Relaxed structures: amorphous Ni38Co30Fe20B12

A learned potential made each cell by melting and quenching, and DFT then relaxed it at 0 K.

A cell of the glass, with its volume free (12 B, 30 Co, 20 Fe and 38 Ni atoms), relaxed in r2SCAN:
100
Lattice="10.1443 0 0 0 10.1443 0 0 0 10.1443" pbc="T T T"
Ni 2.561 0.426 0.338
Ni 5.023 0.003 0.39
Fe 8.258 4.656 0.406
B 7.918 6.794 0.395
Fe 1.137 2.562 0.462
Ni 5.375 4.142 0.545
Fe 9.628 8.325 0.514
Ni 6.261 7.994 0.64
Fe 3.673 8.416 0.597
Fe 1.88 6.628 0.795
Fe 2.97 4.331 0.999
Ni 0.486 4.751 1.28
B 7.416 1.555 1.428
Fe 4.482 6.226 1.365
B 9.22 6.255 1.407
Co 8.929 0.293 1.566
Co 1.495 8.866 1.661
Ni 2.963 2.177 1.943
Co 5.225 1.745 2.025
Co 9.245 2.762 1.995
Co 6.775 5.891 1.971
Ni 1.002 0.926 2.107
Fe 6.949 3.467 2.084
Ni 6.692 9.937 2.094
Fe 8.108 7.921 2.376
Ni 3.538 10.051 2.579
Ni 0.393 6.932 2.717
Ni 4.466 4.033 2.811
Ni 3.082 7.667 2.893
Fe 5.398 8.218 2.936
Co 1.249 3.251 3.121
Ni 8.868 5.086 3.098
Ni 2.421 5.395 3.08
Co 9.872 9.191 3.278
Co 7.375 1.693 3.581
Co 4.849 6.085 3.728
B 5.553 2.716 3.754
Co 9.733 1.309 3.859
Fe 5.317 0.386 4.156
Ni 3.629 2.216 4.161
Co 6.62 4.417 4.223
Co 7.172 6.791 4.151
Ni 1.782 0.552 4.329
Ni 7.611 9.328 4.356
Ni 1.417 8.263 4.548
Co 9.739 3.47 4.745
Ni 0.754 5.78 4.789
Ni 3.487 9.283 5.031
Co 9.239 7.527 5.096
Fe 3.162 6.728 5.187
B 7.787 3.309 5.444
Ni 2.011 3.759 5.427
Ni 5.466 8.067 5.381
B 5.811 5.965 5.472
Co 4.41 4.233 5.617
Ni 8.51 5.269 5.59
B 6.76 0.39 5.68
Co 8.421 1.416 5.707
Fe 5.965 2.291 5.65
Co 9.883 9.679 5.671
Co 0.686 1.839 6.098
Co 3.168 1.478 6.275
Ni 7.203 7.02 6.61
Ni 5.155 10.1 6.701
Fe 6.51 4.431 6.792
Co 1.077 7.511 6.766
Co 7.805 9.328 6.928
Co 2.724 5.449 7.042
Fe 1.695 9.898 6.976
Fe 0.3 5.322 7.128
Ni 8.895 3.253 7.161
Ni 4.999 6.377 7.223
B 9.142 7.067 7.168
Co 3.412 8.144 7.188
B 3.015 3.304 7.296
B 1.138 3.465 7.333
Fe 7.128 1.438 7.692
Co 9.507 0.924 7.833
Ni 4.824 2.223 7.8
Co 8.276 5.466 8.155
Co 9.794 8.82 8.167
Ni 1.791 1.88 8.373
Co 3.553 0.085 8.463
Fe 4.477 4.413 8.498
B 1.742 6.482 8.495
Ni 5.44 8.463 8.564
B 5.58 0.425 8.673
Ni 6.954 3.654 8.848
Co 7.853 7.758 8.805
Ni 9.992 3.873 9.107
Co 2.059 4.434 9.059
Ni 3.624 6.58 9.201
Ni 1.769 8.395 9.16
Ni 6.202 6.012 9.404
Co 10.053 6.365 9.443
Fe 7.551 9.942 9.685
Fe 8.715 2.093 9.826
Ni 0.335 0.285 9.866
Ni 3.717 2.431 9.87
Ni 6.212 1.91 10.012

A cell of the glass, with its volume free (12 B, 30 Co, 20 Fe and 38 Ni atoms), relaxed in r2SCAN:
100
Lattice="10.1369 0 0 0 10.1369 0 0 0 10.1369" pbc="T T T"
Fe 5.685 3.28 0.277
B 8.942 3.501 0.34
B 2.324 6.248 0.316
Co 6.673 7.288 0.262
Fe 2.701 8.512 0.271
Ni 1.474 3.445 0.409
Ni 3.769 4.824 0.362
Co 7.893 5.205 0.508
Co 3.683 0.471 0.695
Ni 0.652 7.213 1.04
Ni 4.42 7.1 1.099
Ni 9.346 9.308 1.108
Ni 9.696 1.75 1.195
Ni 5.712 9.212 1.395
Fe 1.387 10.101 1.575
Fe 5.956 5.269 1.667
Fe 8.473 7.116 1.841
Ni 7.588 3.042 1.899
Co 7.583 0.407 1.953
Ni 3.716 3.114 1.997
Co 9.803 4.34 1.96
Fe 5.436 1.402 2.052
Ni 1.91 5.124 2.056
B 2.997 1.318 2.451
Fe 2.5 7.436 2.506
Ni 1.333 2.553 2.68
Fe 3.802 9.417 2.785
Fe 6.194 7.399 2.931
Ni 4.118 5.528 2.985
Co 7.87 5.114 3.131
Ni 0.466 8.625 3.165
Fe 9.62 0.69 3.404
Ni 10.102 6.322 3.395
Fe 5.742 3.419 3.496
Co 9.234 3.165 3.824
B 0.891 4.422 3.822
Co 8.298 8.52 3.767
Ni 6.002 9.753 3.822
Ni 1.86 0.444 3.865
Co 7.37 1.686 3.882
Co 3.982 1.752 4.237
Co 2.884 3.826 4.195
Ni 2.152 6.042 4.383
B 7.923 6.584 4.483
Co 4.254 7.45 4.476
Ni 6.026 5.499 4.611
Co 2.169 8.439 4.796
Fe 1.036 2.542 5.091
B 3.935 5.386 5.053
Co 9.365 5.135 5.263
Fe 3.935 9.79 5.306
Ni 6.463 7.738 5.435
Co 0.047 9.478 5.479
Ni 9.108 1.585 5.591
Fe 7.455 3.506 5.635
Ni 7.755 9.883 5.643
Ni 4.844 3.688 5.737
Ni 5.995 1.454 5.751
Ni 0.633 7.022 5.826
B 5.837 9.55 5.828
B 2.988 2.876 5.988
Ni 2.23 0.878 6.154
Co 8.637 7.638 6.207
Ni 1.57 4.637 6.255
Co 7.461 5.617 6.706
Co 2.851 6.635 6.671
Fe 5.139 6.039 6.765
Co 9.693 3.458 6.895
Co 4.538 8.337 6.995
Co 1.807 8.839 7.045
Ni 4.164 1.797 7.212
Fe 0.334 0.769 7.504
Fe 8.007 1.58 7.641
Co 9.73 5.823 7.634
B 0.014 8.019 7.602
Ni 6.27 10.007 7.638
Ni 1.865 2.672 7.707
Fe 6.072 3.009 7.834
Co 8.676 9.393 7.848
Fe 3.947 4.214 7.93
Ni 6.768 7.628 8.017
B 3.099 8.286 8.383
Co 3.07 0.172 8.459
Co 8.073 3.996 8.532
Ni 1.928 4.876 8.713
B 7.829 6.01 8.747
Co 1.389 7.092 8.771
Co 3.856 6.546 8.897
Ni 9.904 2.559 9.038
Ni 5.929 5.297 9.04
Ni 0.592 9.26 9.26
Ni 5.441 1.083 9.413
Co 8.983 7.506 9.448
Ni 4.935 8.8 9.351
B 9.27 0.577 9.525
Co 3.524 2.558 9.557
Ni 1.518 1.237 9.788
Ni 7.381 9.552 9.783
Co 10.09 5.269 9.89
Fe 7.607 1.864 9.985

A cell of the glass, with its volume free (12 B, 30 Co, 20 Fe and 38 Ni atoms), relaxed in r2SCAN:
100
Lattice="10.163 0 0 0 10.163 0 0 0 10.163" pbc="T T T"
Co 3.294 0.654 0.259
Co 5.384 9.368 0.341
Fe 2.814 2.962 0.359
Ni 5.605 6.834 0.409
Ni 5.282 2.068 0.601
Co 0.363 3.372 0.785
Ni 6.455 4.495 0.766
Fe 0.763 9.332 1.036
Ni 9.366 1.045 1.162
Co 3.34 6.785 1.209
Ni 0.926 6.005 1.341
Co 8.273 9.065 1.253
Ni 8.048 2.923 1.408
Ni 7.756 6.45 1.362
Co 4.156 4.442 1.561
Ni 3.099 9.067 1.637
Ni 7.011 0.714 1.831
B 4.764 8.033 1.829
Co 1.532 1.272 1.855
Co 9.275 4.793 2.374
Co 3.578 2.047 2.492
Co 9.514 7.677 2.478
Fe 4.932 0.081 2.58
Co 1.836 3.878 2.573
B 7.211 4.703 2.679
Fe 6.545 8.271 2.718
Ni 5.884 3.038 2.828
Fe 5.404 6.082 2.821
Ni 1.573 7.886 2.875
Ni 10.044 2.485 3.025
B 8.391 1.36 3.087
Ni 2.855 5.91 3.189
Fe 0.049 10.038 3.352
Co 7.902 6.552 3.683
Ni 0.475 5.861 3.841
Ni 4.177 8.109 3.818
Ni 2.487 9.965 3.751
Ni 8.004 3.29 3.94
Fe 4.006 3.84 3.997
Co 7.989 9.33 4.074
Ni 6.664 1.129 4.168
Fe 1.766 2.065 4.534
Fe 4.091 1.218 4.624
Ni 6.338 4.79 4.665
Ni 9.756 7.792 4.964
Ni 9.12 1.364 5.066
Co 2.154 4.773 5.098
Co 4.192 5.969 5.102
Ni 2.139 7.426 5.106
Fe 10.131 3.689 5.151
Fe 5.66 9.388 5.225
Fe 6.37 7.085 5.407
Co 8.648 5.48 5.481
Fe 5.651 2.649 5.552
B 9.232 9.565 5.612
Ni 0.957 9.99 5.647
Fe 3.11 9.471 6.159
Ni 3.305 2.97 6.376
Fe 7.619 3.438 6.411
Fe 0.585 6.012 6.382
Ni 7.834 8.515 6.528
Ni 4.361 7.613 6.643
Fe 7.143 0.969 6.734
B 1.421 3.97 6.734
B 7.07 5.461 6.699
Ni 4.684 0.841 6.905
Co 0.996 1.959 6.881
B 9.141 2.253 6.922
Fe 5.135 4.658 6.862
Co 9.39 0.366 7.311
Co 2.903 5.33 7.436
Ni 2.093 7.638 7.487
Co 9.588 4.155 7.56
Fe 9.99 8.179 7.603
Ni 8.528 6.336 7.879
Ni 5.881 9.171 7.915
Ni 6.119 6.652 8.025
Ni 1.428 9.879 8.144
B 7.846 9.598 8.185
Ni 5.481 2.579 8.329
Co 3.046 1.62 8.381
B 3.588 3.573 8.357
Co 7.148 4.384 8.527
Co 3.587 9.286 8.598
Ni 1.464 3.574 8.664
Ni 0.667 5.93 8.748
Co 3.939 7.037 8.93
B 4.984 0.663 9.027
Co 8.924 2.395 9.092
Ni 4.786 4.792 9.303
Ni 7.036 0.769 9.461
Co 7.389 8.157 9.505
Co 9.402 9.774 9.463
B 7.317 6.099 9.606
Ni 0.958 1.399 9.661
B 6.956 2.798 9.808
Co 1.833 7.828 9.834
Co 2.542 5.286 9.89
Co 9.026 4.871 10.002
Fe 9.548 7.333 10.125

A cell of the glass, with its volume free (12 B, 30 Co, 20 Fe and 38 Ni atoms), relaxed in r2SCAN:
100
Lattice="10.1279 0 0 0 10.1279 0 0 0 10.1279" pbc="T T T"
B 4.559 7.654 0.038
Ni 0.126 8.27 0.019
B 6.077 2.775 0.112
Ni 2.271 3.883 0.208
Ni 7.728 8.59 0.247
Co 3.818 9.564 0.184
B 8.118 0.531 0.284
Ni 6.164 0.748 0.335
Ni 4.922 4.464 0.336
Fe 2.333 7.624 0.446
Co 4.147 2.083 0.682
Ni 0.285 1.952 1.134
Co 9.8 4.144 1.119
Fe 7.288 4.335 1.114
Fe 9.008 6.524 1.209
Co 6.545 6.654 1.265
Ni 1.594 9.856 1.363
Ni 4.177 6.373 1.484
Ni 5.575 8.845 1.722
Co 9.318 9.857 1.68
Fe 8.047 2.116 1.87
B 5.581 3.054 1.927
Co 1.866 5.838 1.932
B 7.267 10.009 1.852
B 1.402 3.794 2.122
Ni 3.745 0.192 2.325
Ni 3.498 3.986 2.26
Ni 2.178 1.99 2.48
Co 0.441 7.928 2.486
Ni 5.58 4.943 2.738
Co 3.214 8.051 2.738
Co 5.916 1.174 2.797
B 4.131 2.13 2.759
B 8.63 4.161 2.754
Ni 7.892 8.25 2.786
Co 0.007 5.432 3.277
Fe 7.667 5.903 3.252
Ni 0.277 0.784 3.356
Ni 10.06 3.029 3.446
Co 5.534 7.237 3.551
Ni 8.08 0.468 3.679
Co 7.103 3.3 3.729
Ni 3.691 5.812 4.006
Fe 2.029 9.634 4.009
Co 1.937 4.234 4.072
Co 1.67 6.997 4.243
Ni 4.756 3.162 4.312
B 9.51 6.845 4.438
Fe 6.256 9.233 4.479
Fe 4.279 0.56 4.565
Co 9.676 8.851 4.58
Co 2.389 1.969 4.879
Fe 8.659 4.749 5.135
Fe 5.896 5.39 5.083
Ni 7.621 7.382 5.1
Co 3.847 8.318 5.105
Ni 6.396 1.436 5.224
Co 8.656 2.245 5.311
Co 0.596 0.609 5.752
Co 0.847 5.534 5.84
Co 0.575 3.256 5.862
Fe 3.289 4.079 5.989
Co 8.155 10.053 6.045
Fe 1.486 8.384 6.15
Ni 6.452 3.511 6.374
Co 3.058 6.402 6.404
Co 5.54 7.364 6.363
Co 2.902 0.047 6.477
Ni 4.409 2.043 6.478
Ni 9.423 7.059 6.521
Ni 5.488 9.854 6.768
B 7.517 1.838 7.018
Ni 7.372 5.792 7.082
Ni 2.104 2.248 7.338
Ni 8.67 3.772 7.35
Co 4.895 5.288 7.412
Ni 7.421 8.238 7.405
Fe 9.561 1.592 7.493
Ni 9.834 9.14 7.665
B 1.201 0.536 7.758
Ni 1.859 4.663 7.86
B 10.013 5.419 7.861
Co 3.791 8.121 7.907
Ni 1.277 7.061 8.041
Ni 5.98 1.857 8.3
Co 7.741 0.224 8.413
Fe 3.951 0.697 8.458
Fe 3.959 3.329 8.562
Ni 6.548 4.125 8.728
Co 8.839 7.048 8.838
Fe 1.926 9.233 8.856
Ni 0.308 3.282 8.981
Fe 5.754 8.963 9.009
Fe 6.161 6.577 9.078
Fe 3.387 5.946 9.196
Co 8.625 4.934 9.373
Fe 9.997 0.446 9.577
Ni 2.074 1.493 9.646
Ni 8.145 2.4 9.552
Ni 0.769 5.752 9.875
